Computed properties of Fr3FeF6 (Fm-3m)

The starting structure is a guess, made by putting other elements into another crystal's structure, with its cell estimated from like compounds, by learned potentials and a fit to DFT's volumes.

HSE06: hybrid DFT (our DFT code), gave the structure
r2SCAN: meta-GGA DFT (our DFT code), relaxed for itself

Computing times, on virtual CPUs of a shared AMD EPYC server
Method | k-points | One run
HSE06 (our DFT code) | 5×5×5 | 51 s on 8 CPUs
r2SCAN (our DFT code) | 5×5×5 | 55 s on 1 CPU
r2SCAN+rVV10 (our DFT code) | 5×5×5 | 34 s on 1 CPU
sX-LDA (VASP) | 3×3×3 | not given
One run is the wall time to compute the 10-atom cell from scratch, at fixed geometry with those k-points, plus any analysis of its bands, orbitals and charges, which differs between methods.

Bulk Fr3FeF6 was computed with parallel spins. At its relaxed geometry under PBEsol, the lower of two antiparallel starts ends within 15 meV per magnetic atom, so the true order is left open.

Property | HSE06 | r2SCAN
Band gap (eV) | 5.11 | 2.70
Formation energy (eV/atom) | −2.775 | −2.853
Spin moment per atom (μB) | 0.50 | 0.50
Volume per atom (Å³) | 22.83 | 22.35

sX-LDA typically makes a semiconductor's gap 0.5 eV too narrow. The hybrid sX-LDA in the program VASP disagrees on the band gap, giving 7.14 eV. N12 typically makes a semiconductor's gap 0.9 eV too narrow. N12 in the program VASP disagrees on the band gap, giving 1.21 eV.

At 0 K, PBEsol in our DFT code finds it unstable, with imaginary vibration at the zone centre (down to 60i cm⁻¹).

The crystal is cubic (Fm-3m). Its primitive cell in JSON:
{"lattice_angstrom": [[0.0, 4.8508, 4.8508], [4.8508, 0.0, 4.8508], [4.8508, 4.8508, 0.0]], "species": ["F", "F", "F", "F", "F", "F", "Fe", "Fr", "Fr", "Fr"], "fractional": [[0.7007, 0.2993, 0.2993], [0.2993, 0.7007, 0.7007], [0.2993, 0.7007, 0.2993], [0.7007, 0.2993, 0.7007], [0.2993, 0.2993, 0.7007], [0.7007, 0.7007, 0.2993], [0.5, 0.5, 0.5], [0.0, 0.0, 0.0], [0.25, 0.25, 0.25], [0.75, 0.75, 0.75]]}